Computed properties of Ta8CuAuGa2 (P422)

Ta8CuAuGa2 was derived from Ta4CuGa (I422; itself a constructed crystal) by making a 1 + 1 superlattice of Cu and Au (001) planes.

Method
VASP relaxed the cell in r2SCAN, with PBE PAW potentials (Cu, Ga_d, Ta_pv, Au), a 500 eV cutoff, Gaussian smearing of 0.1 eV. That geometry also served for v2-sregTM (VASP). A copy was also relaxed with PBEsol (VASP) and the machine-learned potential MACE-MPA-0.

Computing times, on virtual CPUs of a shared Intel Xeon server
Method | k-points | One run
r2SCAN (VASP) | 7×5×5 | not given
r2SCAN (GPAW) | 7×5×5 | 3 min on 8 CPUs
PBEsol (VASP) | 7×5×5 | not given
v2-sregTM (VASP) | 7×5×5 | not given
MACE-MPA-0 | n/a | under 1 s on 1 CPU
One run is the wall time to compute the 12-atom cell from scratch, at fixed geometry with those k-points, plus any analysis of its bands, orbitals and charges, which differs between methods.

v2-sregTM is a simplified and regularised form of Tao and Mo's meta-GGA. The density of states is a broadened average over interpolated bands, and can be 20% or more from the value at the Fermi level itself.

Properties
Method | Formation energy (eV/atom) | Volume per atom (Å³) | Bulk modulus (GPa) | Density of states within 0.4 eV of E_F (states/eV per atom)
r2SCAN | −0.130 | 16.95 | n/a | 0.60
PBEsol | −0.110 | 16.65 | n/a | 0.67
MACE-MPA-0 | −0.089 | 17.01 | 212 | n/a
v2-sregTM | n/a | n/a | n/a | 0.66

It has no band gap in r2SCAN, and the states at the Fermi level are mainly Ta d.

Stability
At 0 K, MACE-MPA-0 finds no imaginary vibration in a supercell of 24 atoms.

Structure
The crystal is tetragonal (P422). Its primitive cell in extended XYZ format, in Å:
12
Lattice="0 0 5.093 6.3196 0 0 0 6.3196 0" pbc="T T T"
Au 0 0 0
Cu 3.16 3.16 2.546
Ga 3.16 3.16 0
Ga 0 0 2.546
Ta 2.22 5.304 1.315
Ta 5.304 2.22 3.778
Ta 1.015 2.22 1.315
Ta 4.1 5.304 3.778
Ta 4.1 1.015 1.315
Ta 1.015 4.1 3.778
Ta 5.304 4.1 1.315
Ta 2.22 1.015 3.778